Relaxed point defects in Nb2MoO8 (P1)

Each is one defect in a periodic cell, named by the atoms that it adds and removes. Nearby atoms may have rearranged, and its site needn't be the most stable one. Unless it was free, the lattice is the bulk crystal's, which may come from another functional.

O in place of one Mo atom (Mo7Nb16O65, charge -6), loosely relaxed in r2SCAN:
88
Lattice="-7.735 -7.9595 -0.0008 -5.7825 0.0734 10.0893 -11.5527 3.9882 -0.0012" pbc="T T T"
Nb -15.409 -3.968 0
O -11.579 -1.834 0
Nb -11.578 -0.01 0.008
O -7.73 2.175 0.017
O -11.494 -5.868 0.063
O -7.745 -5.812 0.118
Nb -19.242 -3.979 0.065
O -3.839 -1.791 0.106
O -11.497 2.172 0.154
O -17.323 -3.694 0.4
O -9.608 -3.716 0.363
O -5.782 0.278 0.428
O -13.488 -3.775 0.494
O -5.759 -3.763 0.465
O -9.634 0.209 0.48
O -1.903 0.182 0.535
O -13.48 0.256 0.537
O -15.385 -3.672 2.145
O -7.706 -3.677 2.093
O -19.261 -3.673 2.24
O -11.537 -3.696 2.186
O -15.408 0.309 2.18
O -11.567 0.267 2.217
O -7.707 0.282 2.154
O -3.841 0.269 2.194
O -5.786 -1.614 2.408
O -9.614 2.347 2.531
O -13.523 -5.66 2.588
O -9.63 -5.626 2.587
Nb -13.441 -3.484 2.634
Nb -5.804 -3.458 2.637
Nb -9.639 -3.443 2.576
O -13.482 -1.656 2.64
O -9.624 -1.628 2.557
Nb -9.639 0.545 2.638
Nb -9.638 -7.434 2.672
Nb -13.51 0.509 2.679
Nb -5.763 0.473 2.678
O -13.444 2.322 2.694
Nb -17.292 -3.426 2.809
O -17.327 -1.54 2.753
O -9.496 -3.66 4.427
O -17.144 -3.753 4.503
O -13.248 -3.75 4.48
O -21.291 -3.643 4.543
O -5.898 -3.318 4.476
O -9.677 0.318 4.499
O -5.733 0.256 4.524
O -13.626 0.264 4.555
O -19.185 -3.229 6.193
O -11.33 -3.469 6.307
Mo -9.524 -3.29 6.31
O -9.414 -1.567 6.278
O -13.044 2.36 6.334
O -13.01 -5.82 6.361
O -17.655 -5.719 6.379
O -9.711 -5.583 6.405
O -15.002 -4.152 6.45
O -7.715 -3.634 6.378
Mo -13.459 -3.5 6.358
Mo -20.844 -3.27 6.369
O -13.679 -1.774 6.398
O -16.929 -1.138 6.357
O -11.641 0.137 6.366
Mo -5.393 0.391 6.44
Mo -17.217 0.626 6.37
Mo -13.315 0.661 6.374
Mo -9.408 0.653 6.367
O -7.675 0.74 6.356
O -15.373 0.872 6.399
O -16.457 -2.306 6.527
O -5.936 -1.488 6.48
O -15.258 4.008 6.488
O -17.547 -3.853 8.189
O -13.106 -3.791 8.229
O -21.02 -3.684 8.205
O -9.558 -3.584 8.237
O -9.65 0.194 8.196
O -13.58 0.324 8.214
O -5.825 0.343 8.298
O -17.439 0.445 8.312
Nb -17.361 -3.922 9.908
Nb -13.47 -3.937 10.045
Nb -9.637 -3.873 10.059
O -21.157 -1.711 10.078
O -13.467 -1.738 10.052
Nb -13.486 0.07 10.085
Nb -9.624 0.12 10.083

O in place of one Mo atom (Mo7Nb16O65, charge +1, atomic moments summing to 0.8 μB), loosely relaxed in r2SCAN:
88
Lattice="-7.735 -7.9595 -0.0008 -5.7825 0.0734 10.0893 -11.5527 3.9882 -0.0012" pbc="T T T"
Nb -7.757 -3.924 0.009
Nb -7.761 0.082 0.009
O -7.764 -5.727 0.112
O -7.825 2.271 0.097
O -11.607 -1.747 0.226
O -3.977 -1.741 0.158
O -17.393 -3.596 0.432
O -13.515 -3.721 0.532
O -9.661 -3.717 0.52
O -1.985 0.203 0.481
O -13.519 0.316 0.49
O -5.853 0.335 0.535
O -5.826 -3.718 0.571
O -9.681 0.264 0.564
O -19.328 -3.753 2.154
O -15.47 -3.574 2.172
O -7.741 -3.635 2.194
O -15.457 0.26 2.217
O -7.776 0.285 2.222
O -11.587 0.382 2.205
O -3.909 0.374 2.186
O -11.602 -3.782 2.307
Nb -17.407 -3.333 2.416
O -9.572 -5.742 2.569
O -13.456 -1.625 2.589
O -13.544 2.301 2.631
Nb -9.752 -7.709 2.692
O -13.658 -5.581 2.708
Nb -9.684 -3.89 2.685
Nb -13.498 -3.47 2.679
Nb -5.831 -3.405 2.716
O -9.731 -1.793 2.726
O -5.812 -1.61 2.694
Nb -9.697 -0.004 2.717
Nb -13.539 0.399 2.706
Nb -5.847 0.564 2.702
O -9.618 2.372 2.711
O -17.47 -1.623 2.919
O -17.335 -4.892 3.842
O -21.329 -3.634 4.546
O -9.651 0.393 4.542
O -9.553 -3.777 4.56
O -13.559 -3.529 4.586
O -13.519 0.317 4.574
O -5.708 0.338 4.581
O -17.286 0.383 4.643
O -16.172 -2.092 5.818
O -19.132 -3.138 6.049
O -16.372 -3.289 6.134
O -9.119 -1.653 6.227
O -13.033 -5.477 6.3
Mo -20.777 -3.216 6.344
O -11.406 -3.204 6.328
O -7.577 0.798 6.336
O -12.983 2.415 6.301
Mo -13.134 -7.189 6.389
O -15.311 -4.015 6.39
O -7.526 -3.787 6.43
Mo -9.207 -3.349 6.374
Mo -13.124 -3.213 6.4
O -11.463 0.202 6.373
Mo -13.108 0.711 6.402
Mo -9.318 0.725 6.404
Mo -17.027 0.825 6.432
O -15.295 0.772 6.405
O -11.487 -7.663 6.506
O -17.519 -5.642 6.539
O -9.689 -5.539 6.454
O -13.532 -1.552 6.481
O -5.856 -1.509 6.542
O -13.595 -7.433 8.201
O -20.913 -3.692 8.167
O -13.453 -3.678 8.182
O -9.622 -3.52 8.203
O -17.353 -3.401 8.234
O -17.234 0.092 8.152
O -9.593 0.105 8.16
O -13.474 0.47 8.218
O -17.39 -5.715 9.949
Nb -17.366 -3.84 9.919
Nb -21.156 -3.823 10.031
Nb -5.887 0.117 10.034
Nb -9.716 0.157 10.045
O -17.312 2.298 9.951
Nb -9.687 -3.808 10.081
O -13.53 -1.653 10.073
O -21.252 -1.644 10.072
Nb -17.385 0.101 10.074

O in place of one Mo atom (Mo7Nb16O65, charge -1, atomic moments summing to 0.8 μB), loosely relaxed in r2SCAN:
88
Lattice="-7.735 -7.9595 -0.0008 -5.7825 0.0734 10.0893 -11.5527 3.9882 -0.0012" pbc="T T T"
Nb -7.762 -4.002 0.007
O -7.749 2.148 0.04
O -7.796 -5.792 0.053
Nb -11.635 -4.031 0.074
O -3.917 -1.858 0.115
O -17.401 -3.746 0.357
O -5.821 -3.789 0.501
O -9.675 -3.731 0.519
O -13.503 0.215 0.464
O -9.665 0.172 0.454
O -5.804 0.236 0.491
O -1.967 0.197 0.486
O -13.551 -3.796 0.578
O -19.335 -3.729 2.123
O -7.736 0.24 2.144
O -11.591 0.275 2.117
O -15.475 -3.675 2.151
O -11.618 -3.714 2.229
O -7.742 -3.657 2.153
O -15.431 0.244 2.155
O -3.889 0.314 2.16
O -9.673 2.317 2.434
O -9.671 -5.628 2.602
O -13.536 2.321 2.621
Nb -9.683 -7.435 2.673
O -13.567 -5.649 2.703
Nb -13.589 -3.462 2.695
Nb -9.677 -3.453 2.676
Nb -5.806 -3.511 2.672
O -13.521 -1.655 2.658
O -5.788 -1.685 2.654
O -9.708 -1.643 2.687
Nb -13.507 0.518 2.652
Nb -9.658 0.535 2.657
Nb -5.812 0.498 2.687
Nb -17.408 -3.48 2.757
O -17.413 -1.612 2.753
O -17.325 -3.878 4.465
O -9.558 -3.724 4.549
O -9.612 0.471 4.546
O -21.212 -3.652 4.55
O -13.573 -3.617 4.617
O -13.475 0.337 4.558
O -5.785 0.284 4.578
O -17.29 0.372 4.614
O -16.057 -1.736 5.971
O -16.376 -2.924 6.244
O -13.055 -5.531 6.322
O -11.401 -3.262 6.347
O -19.184 -3.033 6.279
O -9.111 -1.682 6.281
O -12.928 2.404 6.33
O -11.528 -7.743 6.431
Mo -13.173 -7.244 6.393
O -9.808 -5.538 6.423
O -7.531 -3.843 6.411
Mo -9.206 -3.384 6.371
Mo -20.835 -3.208 6.374
Mo -13.121 -3.247 6.398
O -13.464 -1.572 6.45
O -11.424 0.188 6.36
Mo -13.078 0.703 6.363
Mo -9.335 0.743 6.422
Mo -17.011 0.809 6.389
O -7.593 0.787 6.378
O -15.278 0.872 6.368
O -15.399 -3.76 6.457
O -5.931 -1.548 6.513
O -17.505 -5.622 6.647
O -17.208 0.104 8.112
O -21.063 -3.712 8.187
O -13.481 -3.719 8.17
O -9.609 -3.608 8.203
O -9.588 0.097 8.186
O -13.464 0.398 8.175
O -5.837 0.444 8.207
O -17.512 -3.493 8.326
O -17.385 -5.752 9.93
O -17.388 2.202 9.927
O -13.494 -1.742 10.018
Nb -17.36 0.032 10.039
Nb -21.266 -3.932 10.067
Nb -9.675 -3.939 10.076
O -21.22 -1.753 10.065
O -17.413 -1.782 10.072
Nb -9.661 0.011 10.08
Nb -13.507 0.066 10.062
Nb -17.362 4.018 10.069

O in place of one Mo atom (Mo7Nb16O65, charge -3, atomic moments summing to 0.9 μB), loosely relaxed in r2SCAN:
88
Lattice="-7.735 -7.9595 -0.0008 -5.7825 0.0734 10.0893 -11.5527 3.9882 -0.0012" pbc="T T T"
O -7.667 -5.816 0.048
Nb -15.362 -3.97 0.003
O -15.394 -1.795 0.033
O -7.698 -1.803 0.025
Nb -11.536 -0.044 0.022
Nb -7.723 0.003 0.03
Nb -11.541 3.967 0.024
O -3.84 -1.788 0.07
O -7.681 2.18 0.06
O -11.515 -1.836 0.204
O -9.566 -3.75 0.426
O -17.327 -3.762 0.518
O -13.455 -3.762 0.492
O -5.725 -3.738 0.484
O -1.903 0.196 0.5
O -13.447 0.26 0.511
O -5.792 0.27 0.508
O -9.623 0.286 0.563
O -7.653 -3.683 2.105
O -19.248 -3.716 2.194
O -15.38 -3.658 2.165
O -15.388 0.289 2.165
O -7.711 0.335 2.216
O -3.85 0.326 2.178
O -11.54 0.358 2.213
O -11.503 -3.718 2.257
O -5.768 -1.592 2.54
O -9.576 -5.625 2.588
Nb -17.301 -3.427 2.631
Nb -13.401 -3.436 2.65
Nb -9.587 -3.428 2.594
Nb -5.754 -3.398 2.638
O -17.343 -1.627 2.638
O -13.43 -1.625 2.6
O -9.597 -1.616 2.598
Nb -9.654 -7.424 2.661
O -13.507 -5.609 2.677
Nb -13.491 0.539 2.679
Nb -5.775 0.545 2.688
Nb -9.639 0.567 2.727
O -13.47 2.349 2.652
O -9.594 2.394 2.892
O -21.304 -3.654 4.523
O -9.337 -3.682 4.457
O -13.371 -3.631 4.533
O -13.603 0.278 4.542
O -17.302 0.472 4.492
O -17.073 -3.459 4.622
O -9.736 0.202 4.566
O -5.782 0.265 4.568
O -16.66 -2.187 5.187
O -17.548 -1.712 5.988
O -13.313 -5.604 6.347
O -19.253 -3.742 6.279
O -11.31 -3.621 6.263
Mo -9.582 -3.385 6.308
O -9.488 -1.675 6.34
O -11.533 -7.564 6.428
O -17.36 -5.691 6.355
O -9.39 -5.63 6.363
O -7.534 -3.593 6.4
Mo -20.872 -3.373 6.367
Mo -13.545 -3.353 6.406
O -13.462 -1.619 6.426
O -15.484 0.341 6.38
O -11.653 0.422 6.392
O -7.651 0.488 6.385
Mo -13.383 0.614 6.396
Mo -9.397 0.623 6.392
Mo -5.499 0.646 6.406
Mo -17.273 0.693 6.408
O -13.529 2.328 6.37
O -5.709 -1.578 6.517
O -15.169 -3.69 6.566
O -21.172 -3.688 8.219
O -13.076 -3.71 8.219
O -9.467 -3.68 8.207
O -17.337 -3.582 8.205
O -9.745 0.186 8.183
O -5.823 0.364 8.238
O -17.289 0.114 8.25
O -13.618 0.323 8.254
Nb -17.302 -3.899 9.908
O -17.292 -5.78 10.025
Nb -13.427 -3.933 10.058
Nb -21.146 0.097 10.053
Nb -9.652 0.12 10.081
O -17.285 2.233 10.058

O in place of one Mo atom (Mo7Nb16O65, charge -5, atomic moments summing to 0.8 μB), loosely relaxed in r2SCAN:
88
Lattice="-7.735 -7.9595 -0.0008 -5.7825 0.0734 10.0893 -11.5527 3.9882 -0.0012" pbc="T T T"
O -7.658 -1.846 0.027
Nb -11.497 3.91 0.03
O -11.532 -5.88 0.139
O -11.654 -1.869 0.078
O -11.465 2.115 0.161
O -17.316 -3.78 0.351
O -9.574 -3.784 0.428
O -5.699 -3.729 0.436
O -13.404 0.205 0.434
O -9.56 0.204 0.377
O -13.481 -3.79 0.501
O -5.715 0.151 0.502
O -1.874 0.206 0.522
O -15.379 -3.755 2.146
O -7.629 -3.766 2.135
O -11.48 0.183 2.06
O -15.32 0.311 2.103
O -7.658 0.278 2.1
O -19.245 -3.68 2.181
O -3.81 0.167 2.221
O -11.519 -3.688 2.256
O -17.263 -1.627 2.449
O -9.53 -1.679 2.502
O -13.425 -5.691 2.576
O -9.617 -5.667 2.636
Nb -13.449 -3.503 2.648
Nb -9.594 -3.484 2.557
Nb -13.38 0.487 2.58
Nb -9.581 0.507 2.59
O -13.342 2.298 2.569
O -9.604 2.329 2.603
Nb -9.621 -7.479 2.671
Nb -5.683 -3.59 2.666
O -13.486 -1.683 2.652
O -5.776 -1.745 2.744
Nb -5.734 0.455 2.663
Nb -17.298 -3.475 2.799
O -9.618 0.206 4.41
O -13.467 -3.76 4.536
O -21.275 -3.741 4.547
O -9.547 -3.675 4.464
O -17.274 -3.445 4.533
O -13.364 0.356 4.471
O -5.899 0.383 4.529
O -17.008 0.082 4.557
O -7.63 -3.895 6.148
O -6.012 -1.67 6.134
O -17.573 -5.648 6.203
O -9.953 -5.595 6.304
Mo -9.809 -3.376 6.297
O -11.523 -3.345 6.323
O -19.3 -3.052 6.331
O -13.737 -1.588 6.282
O -11.475 0.189 6.301
O -7.793 0.537 6.336
Mo -17.538 0.607 6.309
Mo -9.637 0.664 6.303
Mo -13.414 0.751 6.326
O -11.742 -7.724 6.403
O -15.413 -3.674 6.445
Mo -20.953 -3.262 6.363
Mo -13.793 -3.317 6.359
O -9.403 -1.717 6.35
Mo -5.708 0.608 6.418
O -15.162 0.894 6.395
O -13.004 2.434 6.368
O -13.408 -5.63 6.493
O -16.496 -1.183 6.99
O -9.453 -3.765 8.123
O -17.453 -3.846 8.211
O -21.211 -3.672 8.178
O -13.332 -3.62 8.192
O -16.024 -1.218 8.205
O -5.964 0.115 8.226
O -13.286 0.263 8.174
O -9.644 0.321 8.209
O -17.641 0.674 8.194
Nb -17.341 -3.954 9.937
Nb -17.226 -0.008 9.933
O -13.434 -5.759 10.009
Nb -13.412 -3.947 10.047
O -9.552 -1.758 10.048
Nb -13.392 0.03 10.028
Nb -21.099 0.083 10.017
Nb -9.57 0.093 10.043
Nb -21.183 -3.931 10.078
O -21.139 -1.736 10.085
O -13.42 2.212 10.06

Nb in place of one O atom (Mo8Nb17O63, charge +1), loosely relaxed in r2SCAN:
88
Lattice="-7.735 -7.9595 -0.0008 -5.7825 0.0734 10.0893 -11.5527 3.9882 -0.0012" pbc="T T T"
O -11.639 -5.787 0.049
Nb -11.566 0.011 0.015
O -11.415 2.183 0.104
O -7.919 2.183 0.067
O -9.689 -3.758 0.485
O -13.53 -3.712 0.465
O -5.821 -3.667 0.456
O -9.656 0.185 0.534
O -5.82 0.226 0.485
O -13.493 0.273 0.498
O -1.961 0.265 0.461
Nb -17.377 -1.903 0.593
O -19.307 -3.79 2.149
O -15.473 -3.797 2.143
O -7.732 -3.691 2.148
O -11.602 -3.696 2.17
O -11.584 0.243 2.199
O -15.466 0.308 2.152
O -7.731 0.27 2.168
O -3.875 0.267 2.158
O -17.373 -1.678 2.519
Nb -9.676 -7.475 2.642
O -13.535 -5.629 2.607
O -9.65 -5.649 2.595
Nb -13.543 -3.463 2.621
O -13.601 -1.657 2.573
O -13.53 2.315 2.63
Nb -17.381 -3.795 2.687
Nb -9.676 -3.548 2.669
Nb -5.824 -3.449 2.749
O -9.664 -1.701 2.656
O -5.819 -1.65 2.699
Nb -9.649 0.337 2.689
Nb -13.524 0.507 2.676
Nb -5.799 0.528 2.674
O -9.671 2.244 2.772
O -21.137 -3.646 4.523
O -13.464 -3.642 4.521
O -5.771 0.333 4.549
O -9.583 -3.696 4.551
O -17.326 -3.408 4.564
O -17.313 0.249 4.591
O -9.561 0.237 4.576
O -13.473 0.269 4.55
O -11.422 -7.529 6.312
O -17.131 -5.557 6.289
O -11.418 -3.531 6.337
Mo -13.131 -3.307 6.325
O -5.573 -1.62 6.335
O -11.393 0.441 6.336
O -13.229 2.379 6.301
Mo -13.132 -7.29 6.368
O -13.268 -5.579 6.383
O -9.457 -5.586 6.384
O -7.56 -3.563 6.398
O -19.117 -3.49 6.367
O -15.262 -3.529 6.363
Mo -20.835 -3.301 6.352
Mo -16.974 -3.267 6.372
Mo -9.268 -3.326 6.368
O -13.272 -1.603 6.384
O -9.399 -1.622 6.405
O -15.243 0.47 6.403
O -7.54 0.464 6.408
Mo -16.96 0.667 6.419
Mo -13.103 0.678 6.351
Mo -9.251 0.694 6.364
O -17.075 -1.553 6.536
O -21.193 -3.736 8.14
O -17.342 -3.708 8.195
O -13.438 -3.676 8.174
O -9.649 -3.698 8.186
O -5.667 0.26 8.17
O -17.313 0.413 8.237
O -13.4 0.375 8.191
O -9.632 0.373 8.185
O -13.532 -5.726 10.033
Nb -21.231 -3.882 10.032
Nb -13.577 -3.693 10.033
O -21.235 -1.74 10.02
O -9.617 -1.698 10.043
Nb -17.398 -3.881 10.053
Nb -9.625 -3.68 10.059
O -17.381 -1.729 10.085
O -13.596 -1.692 10.055
Nb -5.823 0.066 10.065
Nb -13.52 0.172 10.063
Nb -9.667 0.18 10.06

Nb in place of one O atom (Mo8Nb17O63, charge +3), loosely relaxed in r2SCAN:
88
Lattice="-7.735 -7.9595 -0.0008 -5.7825 0.0734 10.0893 -11.5527 3.9882 -0.0012" pbc="T T T"
O -11.635 -5.816 0
O -7.66 -5.738 0.038
Nb -15.448 -3.683 0.021
O -15.829 -1.779 0.049
Nb -3.917 0.014 0.01
O -11.596 -1.834 0.068
O -3.964 -1.82 0.058
O -8.24 2.381 0.064
O -13.538 -3.761 0.486
O -9.654 -3.785 0.47
O -5.855 -3.61 0.494
O -13.58 0.172 0.464
O -2.007 0.211 0.484
O -5.857 0.336 0.483
O -9.725 0.378 0.472
Nb -10.044 2.508 0.89
O -19.075 -3.896 1.923
O -7.75 -3.589 2.148
O -7.787 0.261 2.146
O -11.565 0.394 2.097
O -11.559 -3.811 2.169
O -15.41 -3.518 2.21
O -15.439 0.278 2.176
O -3.854 0.352 2.22
O -9.471 -5.7 2.545
Nb -9.652 -7.567 2.645
O -13.625 -5.585 2.649
O -9.743 -1.731 2.63
O -17.475 -1.57 2.63
O -13.378 -1.612 2.566
O -5.786 -1.595 2.576
Nb -5.84 0.568 2.645
O -13.472 2.33 2.555
Nb -9.644 -3.697 2.681
Nb -13.468 -3.426 2.678
Nb -5.813 -3.396 2.685
Nb -13.522 0.493 2.679
Nb -17.297 -3.355 2.771
Nb -9.67 0.155 2.79
O -9.632 2.242 2.784
O -20.997 -3.651 4.486
O -9.582 -3.693 4.549
O -13.407 0.342 4.546
O -5.806 0.265 4.501
O -17.307 -3.684 4.629
O -13.407 -3.546 4.552
O -9.607 0.248 4.63
O -17.284 0.39 4.559
O -11.359 -7.54 6.217
Mo -13.065 -7.243 6.242
O -13.167 -5.541 6.23
O -13.196 2.438 6.334
O -17.144 -5.58 6.44
O -9.459 -5.571 6.365
O -15.214 -3.557 6.397
O -7.533 -3.574 6.368
O -11.386 -3.454 6.39
O -19.09 -3.449 6.413
Mo -20.803 -3.279 6.387
Mo -16.924 -3.283 6.404
Mo -9.233 -3.324 6.381
Mo -13.098 -3.241 6.38
O -17.029 -1.577 6.363
O -9.349 -1.625 6.409
O -5.546 -1.593 6.408
O -15.211 0.498 6.386
O -11.389 0.456 6.418
O -7.513 0.511 6.363
Mo -16.929 0.698 6.376
Mo -13.087 0.735 6.378
Mo -9.221 0.688 6.437
O -13.273 -1.544 6.451
O -5.663 0.416 8.05
O -13.412 -3.685 8.196
O -9.564 -3.704 8.215
O -21.132 -3.621 8.207
O -17.292 -3.632 8.22
O -17.309 0.256 8.173
O -9.543 0.269 8.234
O -13.414 0.491 8.229
Nb -13.692 -7.591 9.88
O -17.476 2.296 9.92
O -13.645 -1.658 10.027
Nb -17.476 0.022 10.026
Nb -17.37 -3.937 10.069
Nb -13.521 -3.793 10.058
Nb -9.733 -3.811 10.07
Nb -13.536 0.13 10.063

Nb in place of one O atom (Mo8Nb17O63, charge +5), loosely relaxed in r2SCAN:
88
Lattice="-7.735 -7.9595 -0.0008 -5.7825 0.0734 10.0893 -11.5527 3.9882 -0.0012" pbc="T T T"
Nb -11.666 -3.882 0.019
Nb -7.792 -3.882 0.004
Nb -15.521 -3.835 0.012
O -15.651 -1.686 0.007
O -11.664 -1.685 0.001
Nb -11.622 0.111 0.028
Nb -3.928 -3.891 0.102
O -2.03 0.342 0.436
O -9.732 -3.698 0.483
O -13.622 -3.579 0.538
O -5.888 0.297 0.513
O -9.717 0.393 0.534
O -17.462 -3.676 0.642
O -5.879 -3.675 0.646
O -13.582 0.299 0.563
O -19.429 -3.797 2.068
O -7.817 -3.5 2.114
O -3.955 0.426 2.113
O -11.665 -3.605 2.152
O -15.585 -3.442 2.234
O -15.53 0.261 2.245
O -7.804 0.369 2.158
O -11.627 0.534 2.167
Nb -9.746 -7.44 2.633
O -13.693 -5.491 2.626
O -9.875 -1.551 2.597
Nb -5.869 0.686 2.642
O -13.788 2.433 2.566
O -9.789 -5.534 2.719
Nb -17.495 -3.693 2.733
Nb -9.714 -3.562 2.678
Nb -5.884 -3.375 2.727
Nb -13.594 -3.303 2.665
O -13.54 -1.508 2.743
Nb -9.7 0.279 2.716
Nb -13.551 0.644 2.714
O -5.831 -1.627 2.897
O -9.745 2.505 3.057
O -18.547 -1.788 3.257
O -20.926 -3.726 4.445
O -9.232 -3.414 4.471
O -5.689 0.469 4.543
O -13.405 -3.611 4.566
O -17.304 -0.083 4.617
O -9.452 0.259 4.595
O -13.353 0.55 4.598
O -17.173 -3.09 4.793
Nb -18.783 -1.667 5.098
O -9.149 -5.59 5.796
O -11.226 -7.638 6.243
O -5.52 -1.546 6.229
Mo -13.009 -7.34 6.341
O -17.169 -5.734 6.285
O -11.185 -3.597 6.286
O -18.99 -3.331 6.302
O -13.215 -1.646 6.332
O -15.263 0.36 6.314
O -12.973 -5.574 6.374
O -15.162 -3.861 6.443
Mo -20.849 -3.845 6.39
Mo -13.027 -3.651 6.365
Mo -9.332 -3.728 6.416
O -18.85 -0.098 6.365
Mo -9.092 0.038 6.417
Mo -13.001 0.084 6.377
O -11.279 0.125 6.38
O -7.393 0.421 6.438
Mo -16.932 0.751 6.421
Mo -16.878 -4.061 6.459
O -9.097 -1.736 6.477
O -12.934 2.428 6.453
O -13.423 0.449 8.145
O -13.217 -7.581 8.151
O -9.387 -3.81 8.185
O -13.235 -3.575 8.178
O -21.066 -3.454 8.172
O -17.234 -3.525 8.156
O -17.186 0.395 8.182
O -9.529 0.399 8.18
Nb -13.617 -7.813 10.047
O -17.553 -5.595 10.037
O -9.81 -1.683 9.995
O -13.653 -1.616 10.016
Nb -13.583 0.182 10.045
O -17.513 2.344 9.967
O -13.6 -5.608 10.055
Nb -9.738 0.134 10.061
O -13.604 2.404 10.065

Nb in place of one O atom (Mo8Nb17O63, charge +7), loosely relaxed in r2SCAN:
88
Lattice="-7.735 -7.9595 -0.0008 -5.7825 0.0734 10.0893 -11.5527 3.9882 -0.0012" pbc="T T T"
Nb -7.7 -3.97 0.045
O -7.747 -1.773 0.029
O -11.392 -1.731 0.001
O -3.792 -1.735 0.038
Nb -7.694 0.021 0.01
Nb -3.843 0.06 0.024
O -7.613 2.245 0.1
O -7.576 -5.755 0.169
O -17.319 -3.764 0.52
O -13.432 -3.646 0.494
O -13.43 0.192 0.451
O -9.609 0.398 0.531
O -9.62 -3.824 0.59
O -5.746 -3.633 0.585
O -5.75 0.231 0.556
O -1.913 0.335 0.592
O -11.532 -3.846 2.133
O -11.527 0.513 2.102
O -19.259 -3.878 2.173
O -15.368 -3.494 2.16
O -15.347 0.161 2.192
O -7.695 0.268 2.235
O -3.792 0.505 2.178
O -7.692 -3.538 2.303
Nb -17.293 -3.596 2.509
O -13.615 -5.581 2.631
Nb -5.689 -3.393 2.617
Nb -9.653 -3.29 2.649
O -13.245 -1.674 2.637
O -9.759 -1.528 2.577
O -13.609 2.277 2.601
Nb -13.418 -3.595 2.743
Nb -1.917 0.068 2.742
Nb -13.397 0.209 2.728
Nb -5.752 0.547 2.721
Nb -9.606 0.611 2.671
O -5.578 -1.63 2.828
O -17.641 -1.678 2.853
O -9.453 2.463 2.986
O -8.698 -5.793 3.599
O -10.004 -3.565 4.525
O -9.765 0.231 4.536
O -13.456 -3.621 4.608
O -17.445 -3.255 4.647
Nb -18.746 -1.617 4.556
O -13.398 0.354 4.577
O -5.656 0.403 4.592
O -21.494 -3.839 4.652
O -17.364 0.057 4.66
O -7.883 -4.191 5.963
O -19.308 -2.92 6.075
O -7.658 0.712 6.193
O -17.567 -5.716 6.32
O -15.435 -3.974 6.345
Mo -9.485 -3.434 6.321
O -9.035 -1.689 6.278
Mo -9.277 0.214 6.343
O -15.268 1.063 6.306
Mo -13.179 -7.221 6.445
O -10.051 -5.596 6.365
O -12.977 -5.536 6.374
Mo -17.142 -4.041 6.389
Mo -21.123 -3.254 6.377
O -6.047 -1.502 6.399
Mo -13.039 0.712 6.441
Mo -16.966 0.906 6.37
O -12.78 2.391 6.387
Mo -13.258 -3.24 6.472
O -11.507 -3.127 6.528
O -13.735 -1.611 6.454
O -11.428 0.074 6.469
O -11.542 -7.803 6.653
O -17.301 0.147 7.979
O -20.965 -3.676 8.145
O -9.517 -3.6 8.125
O -17.479 -3.451 8.057
O -9.479 0.23 8.145
O -13.779 -7.419 8.198
O -13.594 -3.73 8.234
O -13.514 0.41 8.211
O -17.374 -5.635 9.832
O -17.342 2.304 9.849
Nb -13.576 -7.846 10.046
Nb -17.339 -3.854 10.037
O -21.286 -1.664 9.99
Nb -17.295 0.134 10.006
Nb -21.1 -3.864 10.062
Nb -21.128 0.114 10.083

Nb in place of one O atom (Mo8Nb17O63, charge +4, atomic moments summing to 0.9 μB), loosely relaxed in r2SCAN:
88
Lattice="-7.735 -7.9595 -0.0008 -5.7825 0.0734 10.0893 -11.5527 3.9882 -0.0012" pbc="T T T"
Nb -11.66 -3.878 0.013
Nb -7.789 -3.881 0.008
O -11.642 -1.682 0.026
Nb -11.613 0.116 0.032
Nb -3.923 -3.893 0.105
O -15.618 -1.685 0.077
O -2.019 0.345 0.415
O -9.72 -3.689 0.478
O -13.591 -3.571 0.548
O -5.877 0.29 0.516
O -9.708 0.403 0.533
O -17.445 -3.684 0.621
O -5.869 -3.678 0.646
O -13.572 0.302 0.567
O -19.404 -3.823 2.044
O -7.809 -3.498 2.117
O -3.939 0.427 2.122
O -11.653 -3.602 2.164
O -15.57 -3.428 2.248
O -7.798 0.37 2.168
O -11.616 0.55 2.172
O -15.52 0.267 2.254
Nb -9.709 -7.416 2.622
O -13.677 -5.482 2.627
O -9.867 -1.535 2.578
Nb -5.856 0.694 2.642
O -13.775 2.44 2.553
O -9.767 -5.512 2.701
Nb -17.475 -3.685 2.72
Nb -9.711 -3.54 2.68
Nb -5.88 -3.379 2.731
Nb -13.595 -3.297 2.652
Nb -9.691 0.3 2.722
Nb -13.546 0.657 2.71
O -13.512 -1.503 2.757
O -5.826 -1.633 2.897
O -9.724 2.508 3.061
O -18.532 -1.817 3.241
O -20.869 -3.691 4.403
O -9.245 -3.38 4.475
O -5.696 0.456 4.524
O -13.415 -3.618 4.57
O -17.313 -0.086 4.613
O -9.467 0.247 4.601
O -13.363 0.56 4.6
O -17.128 -3.084 4.772
Nb -18.815 -1.702 5.089
O -9.192 -5.582 5.783
O -5.585 -1.561 6.234
O -11.265 -7.672 6.261
Mo -13.031 -7.338 6.34
O -17.216 -5.713 6.275
O -11.2 -3.601 6.287
O -18.961 -3.296 6.27
O -13.244 -1.646 6.324
O -15.288 0.368 6.313
O -12.981 -5.584 6.372
Mo -16.903 -4.042 6.448
Mo -20.901 -3.883 6.375
Mo -9.349 -3.75 6.413
Mo -13.05 -3.647 6.361
O -18.873 -0.123 6.355
Mo -9.11 0.038 6.429
Mo -13.02 0.087 6.376
O -11.298 0.103 6.383
O -7.415 0.441 6.443
Mo -16.965 0.737 6.416
O -15.179 -3.882 6.462
O -9.097 -1.729 6.502
O -12.966 2.399 6.453
O -13.441 0.435 8.146
O -13.227 -7.596 8.162
O -9.404 -3.832 8.187
O -13.231 -3.576 8.183
O -17.25 -3.513 8.162
O -21.068 -3.428 8.226
O -17.208 0.359 8.178
O -9.551 0.415 8.182
O -17.513 2.327 9.95
Nb -13.598 -7.827 10.038
O -17.542 -5.593 10.041
O -9.794 -1.677 9.996
O -13.638 -1.612 10.028
O -13.591 -5.607 10.066
Nb -21.279 -3.774 10.06
Nb -9.724 0.14 10.074
Nb -13.574 0.192 10.052
O -13.564 2.38 10.081
